Relaxed structures from a DFT study of Be on Ga's site at the Ga core of the 30° Shockley partial in GaAs (F-43m)

They can include metastable forms and reference structures, such as a clean host or a free molecule. Learned potentials proposed many of the starting structures, and made any amorphous part.

The defect in the perfect supercell (As288BeGa287), relaxed in r2SCAN:
576
Lattice="20.8284 -19.6372 0 20.8284 19.6372 0 0 0 16.0337" pbc="T T T"
As 20.827 -17.184 -0.001
Ga 23.14 -16.364 -0.001
As 16.2 -13.912 -0.001
As 23.144 -13.909 -0.001
Ga 18.514 -13.093 0
Ga 25.459 -13.089 -0.001
As 11.572 -10.638 0
As 18.515 -10.637 0
As 25.462 -10.634 -0.001
Ga 13.886 -9.82 0
Ga 20.83 -9.819 0
As 13.886 -7.363 0
As 20.832 -7.363 0
Ga 9.255 -6.546 0
Ga 16.201 -6.545 0
Ga 23.149 -6.547 0
As 9.256 -4.09 0
As 16.201 -4.089 0
As 23.147 -4.091 0
Ga 4.624 -3.273 0
Ga 11.57 -3.271 0
Ga 18.516 -3.271 0
As 4.627 -0.817 -0.001
As 11.571 -0.815 0
As 18.515 -0.815 0
As 25.461 -0.821 -0.001
As 39.339 -0.823 -0.002
Ga 6.94 0.002 0
Ga 13.885 0.004 0
Ga 20.831 0.001 0
As 34.714 2.448 -0.001
As 6.943 2.458 -0.001
As 13.885 2.46 -0.001
As 20.829 2.456 -0.001
As 27.774 2.451 -0.001
Ga 9.256 3.28 -0.001
Ga 16.198 3.281 0
Ga 23.144 3.273 0
Ga 30.089 3.266 -0.001
Ga 37.027 3.267 -0.001
As 9.259 5.734 -0.001
As 23.142 5.728 -0.001
As 30.087 5.723 0
Ga 25.456 6.544 0
Ga 32.4 6.542 0
Ga 18.51 6.552 0
As 25.455 9 -0.001
Ga 20.821 9.82 -0.001
Ga 27.769 9.817 0
As 27.769 12.273 0
Ga 23.134 13.091 0
As 23.139 15.546 -0.001
Ga 20.822 19.634 -0.001
Ga 33.581 -6.565 1.948
Ga 19.67 -16.366 2.004
As 19.672 -13.91 2.004
As 26.615 -13.908 2.004
Ga 15.043 -13.095 2.004
Ga 21.986 -13.091 2.004
As 15.043 -10.637 2.004
As 21.989 -10.635 2.004
As 28.933 -10.633 2.002
Ga 10.413 -9.82 2.004
Ga 17.358 -9.819 2.004
Ga 24.305 -9.818 2.003
As 10.413 -7.364 2.004
As 17.359 -7.363 2.004
As 24.312 -7.363 2.001
As 31.252 -7.359 1.993
Ga 12.728 -6.546 2.005
Ga 19.675 -6.545 2.005
Ga 26.633 -6.55 1.995
As 5.783 -4.091 2.003
As 12.728 -4.089 2.004
As 19.674 -4.089 2.004
As 26.623 -4.094 2.002
As 33.555 -4.102 1.992
Ga 8.097 -3.272 2.004
Ga 15.043 -3.271 2.005
Ga 21.99 -3.274 2.004
Ga 28.942 -3.284 1.994
Ga 35.865 -3.285 1.995
As 1.154 -0.819 2.003
As 8.099 -0.816 2.004
As 15.043 -0.815 2.004
As 21.988 -0.818 2.004
As 28.934 -0.826 2.002
As 35.87 -0.824 2.001
Ga 3.467 0 2.004
Ga 10.412 0.004 2.004
Ga 17.357 0.004 2.004
Ga 24.304 -0.003 2.004
Ga 31.252 -0.019 1.994
Ga 38.181 -0.005 2.002
As 31.246 2.443 2.001
As 3.47 2.455 2.003
As 10.414 2.459 2.003
As 17.356 2.46 2.003
As 24.301 2.454 2.004
As 38.185 2.452 2.003
Ga 5.784 3.275 2.004
Ga 12.727 3.281 2.003
Ga 19.671 3.276 2.004
Ga 26.617 3.269 2.004
Ga 33.558 3.266 2.003
As 12.727 5.735 2.001
As 19.669 5.731 2.003
As 26.615 5.726 2.004
As 33.558 5.724 2.004
Ga 21.984 6.547 2.004
Ga 28.929 6.542 2.004
Ga 8.101 6.551 2.003
Ga 15.038 6.565 1.998
As 15.032 9.02 1.988
As 21.982 9.002 2.003
As 28.928 8.999 2.004
Ga 10.421 9.826 1.995
Ga 17.347 9.825 2.002
Ga 24.296 9.818 2.004
As 17.337 12.278 1.988
As 24.295 12.274 2.003
Ga 19.651 13.09 1.998
Ga 26.609 13.091 2.004
As 19.665 15.545 2
Ga 21.978 16.362 2.003
As 20.828 -17.183 4.008
Ga 23.141 -16.364 4.008
As 16.201 -13.911 4.008
As 23.143 -13.909 4.008
Ga 18.515 -13.092 4.008
Ga 25.458 -13.09 4.008
As 11.572 -10.638 4.008
As 18.516 -10.636 4.008
As 25.46 -10.636 4.008
Ga 13.886 -9.82 4.008
Ga 20.831 -9.818 4.008
Ga 27.776 -9.818 4.006
As 13.886 -7.363 4.008
As 20.834 -7.363 4.008
As 27.779 -7.364 4.007
Ga 30.098 -6.552 3.999
Ga 9.254 -6.546 4.009
Ga 16.201 -6.545 4.009
Ga 23.151 -6.547 4.006
As 9.256 -4.09 4.008
As 16.201 -4.089 4.008
As 23.148 -4.091 4.008
As 30.091 -4.095 4.006
As 37.025 -4.094 4.004
Ga 4.624 -3.273 4.008
Ga 11.57 -3.271 4.008
Ga 18.516 -3.271 4.009
Ga 25.465 -3.278 4.006
Ga 32.409 -3.286 3.998
As 4.626 -0.818 4.008
As 11.571 -0.815 4.008
As 18.515 -0.815 4.009
As 25.462 -0.821 4.007
As 32.403 -0.826 4.006
As 39.34 -0.82 4.007
Ga 6.94 0.001 4.008
Ga 13.885 0.004 4.008
Ga 20.831 0.001 4.009
Ga 27.778 -0.007 4.006
Ga 34.716 -0.007 4.006
As 6.942 2.456 4.008
As 13.884 2.46 4.008
As 20.829 2.456 4.008
As 27.774 2.45 4.007
As 34.715 2.451 4.008
Ga 9.256 3.277 4.008
Ga 16.198 3.282 4.007
Ga 23.144 3.272 4.009
Ga 30.09 3.264 4.006
Ga 37.028 3.27 4.008
As 9.258 5.731 4.008
As 16.195 5.738 4.004
As 23.142 5.728 4.008
As 30.087 5.722 4.007
Ga 25.456 6.544 4.009
Ga 32.4 6.542 4.008
Ga 11.572 6.553 4.007
Ga 18.511 6.551 4.008
As 11.572 9.006 4.005
As 18.509 9.005 4.005
As 25.455 9 4.008
Ga 13.887 9.826 4.003
Ga 20.822 9.82 4.007
Ga 27.769 9.816 4.009
As 13.879 12.278 3.993
As 20.818 12.275 4.003
As 27.768 12.273 4.008
Ga 16.193 13.086 4.003
Ga 23.133 13.091 4.007
As 23.139 15.546 4.007
Ga 18.508 16.36 4.007
Ga 20.825 19.635 4.008
Ga 19.67 -16.366 6.013
As 19.672 -13.91 6.013
As 26.615 -13.908 6.013
Ga 15.043 -13.093 6.013
Ga 21.986 -13.091 6.013
As 15.044 -10.637 6.013
As 21.988 -10.636 6.013
As 28.931 -10.634 6.013
Ga 10.413 -9.82 6.013
Ga 17.358 -9.819 6.013
Ga 24.304 -9.819 6.013
As 10.413 -7.364 6.012
As 17.36 -7.362 6.013
As 24.306 -7.364 6.013
As 31.246 -7.363 6.012
Ga 33.563 -6.551 6.013
Ga 12.728 -6.545 6.013
Ga 19.677 -6.545 6.013
Ga 26.623 -6.549 6.013
As 5.783 -4.091 6.012
As 12.728 -4.089 6.012
As 19.674 -4.089 6.013
As 26.62 -4.093 6.012
As 33.557 -4.094 6.011
Ga 8.097 -3.272 6.013
Ga 15.043 -3.27 6.013
Ga 21.991 -3.274 6.013
Ga 28.938 -3.281 6.012
Ga 35.871 -3.28 6.012
As 1.155 -0.818 6.012
As 8.098 -0.817 6.012
As 15.043 -0.814 6.012
As 21.989 -0.818 6.012
As 28.933 -0.823 6.012
As 35.871 -0.822 6.012
Ga 3.468 0 6.013
Ga 10.412 0.003 6.013
Ga 17.357 0.006 6.013
Ga 24.305 -0.003 6.013
Ga 31.249 -0.009 6.012
Ga 38.183 -0.004 6.012
As 31.245 2.449 6.012
As 3.471 2.455 6.012
As 10.413 2.458 6.013
As 17.355 2.462 6.012
As 24.302 2.453 6.012
As 38.185 2.453 6.012
Ga 5.785 3.275 6.013
Ga 12.727 3.278 6.013
Ga 19.671 3.276 6.013
Ga 26.617 3.269 6.013
Ga 33.559 3.268 6.013
As 12.727 5.732 6.012
As 19.669 5.731 6.012
As 26.615 5.725 6.012
As 33.558 5.725 6.012
Ga 8.101 6.549 6.013
Ga 21.983 6.548 6.013
Ga 28.93 6.54 6.013
Ga 15.041 6.553 6.013
As 15.039 9.007 6.012
As 21.982 9.003 6.012
As 28.928 8.998 6.012
Ga 10.419 9.82 6.013
Ga 17.353 9.821 6.012
Ga 24.296 9.819 6.013
As 17.351 12.275 6.012
As 24.293 12.274 6.012
Ga 19.664 13.09 6.013
Ga 26.608 13.091 6.013
As 19.668 15.546 6.012
Ga 21.98 16.363 6.013
As 20.828 -17.183 8.017
Ga 23.141 -16.364 8.017
As 16.201 -13.911 8.017
As 23.143 -13.909 8.017
Ga 18.515 -13.092 8.017
Ga 25.458 -13.09 8.018
As 11.572 -10.638 8.017
As 18.516 -10.636 8.017
As 25.46 -10.635 8.017
Ga 13.886 -9.82 8.017
Ga 20.831 -9.818 8.018
Ga 27.777 -9.818 8.02
As 13.886 -7.363 8.017
As 20.834 -7.363 8.018
As 27.779 -7.363 8.018
Ga 30.098 -6.551 8.026
Ga 9.254 -6.546 8.017
Ga 16.201 -6.545 8.017
Ga 23.151 -6.547 8.02
As 9.256 -4.09 8.016
As 16.201 -4.089 8.017
As 23.148 -4.091 8.017
As 30.091 -4.095 8.019
As 37.025 -4.093 8.019
Ga 4.624 -3.273 8.017
Ga 11.57 -3.271 8.017
Ga 18.516 -3.271 8.017
Ga 25.465 -3.277 8.019
Ga 32.409 -3.286 8.026
As 4.626 -0.818 8.017
As 11.571 -0.815 8.017
As 18.515 -0.815 8.016
As 25.462 -0.821 8.017
As 32.403 -0.826 8.018
As 39.34 -0.82 8.017
Ga 6.94 0.001 8.017
Ga 13.885 0.004 8.017
Ga 20.831 0.001 8.017
Ga 27.778 -0.007 8.019
Ga 34.715 -0.008 8.019
As 6.942 2.456 8.017
As 13.885 2.46 8.017
As 20.829 2.456 8.016
As 27.774 2.451 8.017
As 34.715 2.451 8.017
Ga 9.256 3.277 8.017
Ga 16.198 3.282 8.019
Ga 23.144 3.272 8.017
Ga 30.09 3.264 8.019
Ga 37.028 3.269 8.017
As 9.257 5.731 8.018
As 16.195 5.738 8.021
As 23.142 5.728 8.016
As 30.087 5.722 8.017
Ga 25.457 6.544 8.017
Ga 32.4 6.542 8.017
Ga 11.572 6.553 8.018
Ga 18.511 6.551 8.018
As 11.572 9.006 8.019
As 18.509 9.005 8.018
As 25.455 9 8.016
Ga 13.887 9.826 8.021
Ga 20.823 9.82 8.018
Ga 27.769 9.817 8.017
As 13.879 12.279 8.032
As 20.818 12.275 8.021
As 27.769 12.273 8.016
Ga 16.193 13.086 8.021
Ga 23.133 13.091 8.018
As 23.139 15.546 8.017
Ga 18.508 16.36 8.018
Ga 20.825 19.635 8.017
Ga 19.67 -16.366 10.021
As 19.672 -13.91 10.021
As 26.615 -13.907 10.021
Ga 15.043 -13.094 10.022
Ga 21.986 -13.091 10.022
As 15.043 -10.637 10.021
As 21.988 -10.636 10.021
As 28.933 -10.632 10.024
Ga 10.413 -9.82 10.021
Ga 17.358 -9.819 10.021
Ga 24.304 -9.818 10.023
As 10.413 -7.364 10.021
As 17.359 -7.363 10.021
As 24.311 -7.363 10.024
As 31.252 -7.358 10.031
Ga 12.728 -6.546 10.021
Ga 19.674 -6.545 10.021
Ga 26.632 -6.55 10.031
As 5.784 -4.091 10.021
As 12.728 -4.089 10.021
As 19.673 -4.089 10.021
As 26.622 -4.093 10.023
As 33.555 -4.101 10.03
Ga 8.097 -3.272 10.021
Ga 15.043 -3.271 10.021
Ga 21.99 -3.274 10.022
Ga 28.941 -3.284 10.031
Ga 35.865 -3.284 10.03
As 1.154 -0.819 10.021
As 8.099 -0.816 10.021
As 15.043 -0.815 10.021
As 21.988 -0.818 10.021
As 28.934 -0.825 10.023
As 35.87 -0.824 10.023
Ga 3.467 0 10.021
Ga 10.413 0.004 10.021
Ga 17.357 0.004 10.021
Ga 24.304 -0.002 10.022
Ga 31.252 -0.018 10.031
Ga 38.181 -0.005 10.023
As 31.246 2.443 10.024
As 3.47 2.455 10.021
As 10.414 2.459 10.021
As 17.356 2.459 10.021
As 24.302 2.454 10.021
As 38.185 2.452 10.021
Ga 5.784 3.275 10.021
Ga 12.727 3.281 10.022
Ga 19.671 3.276 10.021
Ga 26.617 3.269 10.022
Ga 33.558 3.266 10.023
As 12.727 5.735 10.024
As 19.669 5.731 10.021
As 26.615 5.726 10.021
As 33.558 5.724 10.021
Ga 21.984 6.547 10.021
Ga 28.929 6.542 10.021
Ga 8.101 6.551 10.023
Ga 15.037 6.565 10.027
As 15.032 9.02 10.036
As 21.983 9.002 10.021
As 28.928 8.999 10.021
Ga 10.421 9.827 10.03
Ga 17.347 9.825 10.022
Ga 24.296 9.818 10.021
As 17.336 12.278 10.035
As 24.296 12.274 10.021
Ga 19.651 13.09 10.027
Ga 26.61 13.091 10.021
As 19.665 15.546 10.023
Ga 21.978 16.362 10.022
Ga 33.581 -6.564 10.078
As 20.827 -17.184 12.025
Ga 23.141 -16.364 12.026
As 16.2 -13.912 12.025
As 23.144 -13.909 12.026
Ga 18.514 -13.093 12.026
Ga 25.459 -13.089 12.027
As 11.572 -10.638 12.025
As 18.515 -10.637 12.025
As 25.462 -10.634 12.026
Ga 13.886 -9.82 12.025
Ga 20.83 -9.819 12.026
Ga 27.778 -9.814 12.031
As 13.886 -7.363 12.025
As 20.832 -7.363 12.025
As 27.797 -7.361 12.033
Ga 9.255 -6.546 12.025
Ga 16.201 -6.545 12.025
Ga 23.149 -6.547 12.026
As 9.256 -4.09 12.025
As 16.201 -4.089 12.025
As 23.147 -4.091 12.025
As 30.1 -4.102 12.027
As 37.019 -4.1 12.033
Ga 4.624 -3.273 12.025
Ga 11.57 -3.271 12.025
Ga 18.516 -3.271 12.026
Ga 25.464 -3.278 12.028
As 4.627 -0.817 12.025
As 11.571 -0.815 12.025
As 18.515 -0.815 12.025
As 25.461 -0.821 12.025
As 32.406 -0.845 12.032
As 39.339 -0.823 12.026
Ga 6.94 0.002 12.025
Ga 13.885 0.004 12.025
Ga 20.831 0.001 12.025
Ga 27.778 -0.007 12.027
Ga 34.712 -0.012 12.031
As 34.714 2.448 12.026
As 6.943 2.458 12.025
As 13.885 2.46 12.025
As 20.829 2.456 12.025
As 27.774 2.451 12.025
Ga 9.256 3.28 12.026
Ga 16.198 3.281 12.025
Ga 23.144 3.273 12.025
Ga 30.089 3.266 12.026
Ga 37.026 3.267 12.026
As 9.259 5.734 12.026
As 16.197 5.736 12.027
As 23.142 5.728 12.025
As 30.087 5.724 12.025
Ga 25.456 6.545 12.025
Ga 32.4 6.542 12.025
Ga 11.571 6.563 12.028
Ga 18.51 6.552 12.025
As 11.576 9.014 12.033
As 18.508 9.006 12.026
As 25.455 9 12.025
Ga 20.821 9.82 12.025
Ga 27.769 9.817 12.025
Ga 13.878 9.885 12.036
As 20.821 12.275 12.026
As 27.769 12.273 12.025
Ga 16.134 13.075 12.036
Ga 23.134 13.091 12.025
As 23.139 15.546 12.025
Ga 18.497 16.357 12.027
Ga 20.822 19.634 12.026
Ga 30.131 -6.564 12.073
Ga 32.431 -3.313 12.073
As 13.81 12.328 12.155
Ga 19.666 -16.369 14.03
As 19.67 -13.912 14.029
As 26.62 -13.902 14.029
Ga 15.043 -13.094 14.03
Ga 21.985 -13.092 14.03
As 15.043 -10.637 14.029
As 21.987 -10.637 14.03
As 28.948 -10.62 14.03
Ga 10.413 -9.82 14.03
Ga 17.358 -9.819 14.03
Ga 24.303 -9.819 14.03
Ga 31.256 -9.753 14.029
As 10.414 -7.364 14.029
As 17.359 -7.363 14.029
As 24.307 -7.364 14.029
As 31.397 -7.31 14.028
Ga 26.626 -6.552 14.03
Be 33.557 -6.551 14.029
Ga 12.728 -6.546 14.03
Ga 19.674 -6.545 14.03
As 33.558 -4.255 14.028
As 5.783 -4.091 14.029
As 12.728 -4.089 14.029
As 19.674 -4.09 14.029
As 26.622 -4.094 14.029
Ga 8.097 -3.272 14.029
Ga 15.043 -3.271 14.03
Ga 21.99 -3.274 14.03
Ga 28.944 -3.286 14.029
Ga 35.812 -3.312 14.028
As 1.155 -0.818 14.029
As 8.099 -0.816 14.029
As 15.043 -0.815 14.029
As 21.988 -0.818 14.029
As 28.934 -0.825 14.029
As 35.862 -0.844 14.029
Ga 3.468 0.001 14.029
Ga 10.412 0.004 14.03
Ga 17.357 0.004 14.03
Ga 24.304 -0.002 14.03
Ga 31.252 -0.013 14.029
Ga 38.172 -0.015 14.029
As 31.245 2.447 14.029
As 38.182 2.445 14.029
As 3.472 2.457 14.029
As 10.414 2.459 14.029
As 17.356 2.46 14.029
As 24.301 2.454 14.029
Ga 5.786 3.279 14.03
Ga 12.727 3.282 14.03
Ga 19.671 3.277 14.029
Ga 26.617 3.269 14.03
Ga 33.558 3.267 14.029
As 12.728 5.735 14.029
As 19.669 5.731 14.029
As 26.614 5.726 14.029
As 33.558 5.725 14.029
Ga 21.983 6.547 14.029
Ga 28.929 6.542 14.03
Ga 8.107 6.563 14.03
Ga 15.039 6.565 14.029
As 15.032 9.015 14.029
As 21.982 9.002 14.029
As 28.928 8.999 14.029
Ga 17.343 9.828 14.029
Ga 24.296 9.819 14.029
As 17.341 12.28 14.029
As 24.296 12.274 14.029
Ga 19.652 13.089 14.029
Ga 26.609 13.091 14.029
As 19.666 15.545 14.029
Ga 21.977 16.363 14.029
As 13.809 12.328 15.903
Ga 27.778 -9.814 16.029
As 27.798 -7.361 16.026
Ga 30.131 -6.565 15.984
As 30.1 -4.102 16.029
As 37.019 -4.1 16.024
Ga 25.465 -3.278 16.032
Ga 32.431 -3.314 15.983
As 32.407 -0.846 16.025
Ga 27.778 -0.007 16.032
Ga 34.712 -0.012 16.028
As 16.197 5.736 16.031
Ga 11.572 6.564 16.032
As 11.576 9.014 16.025
As 18.508 9.006 16.031
Ga 13.878 9.885 16.023
As 20.821 12.275 16.031
Ga 16.134 13.074 16.023
Ga 18.497 16.356 16.031
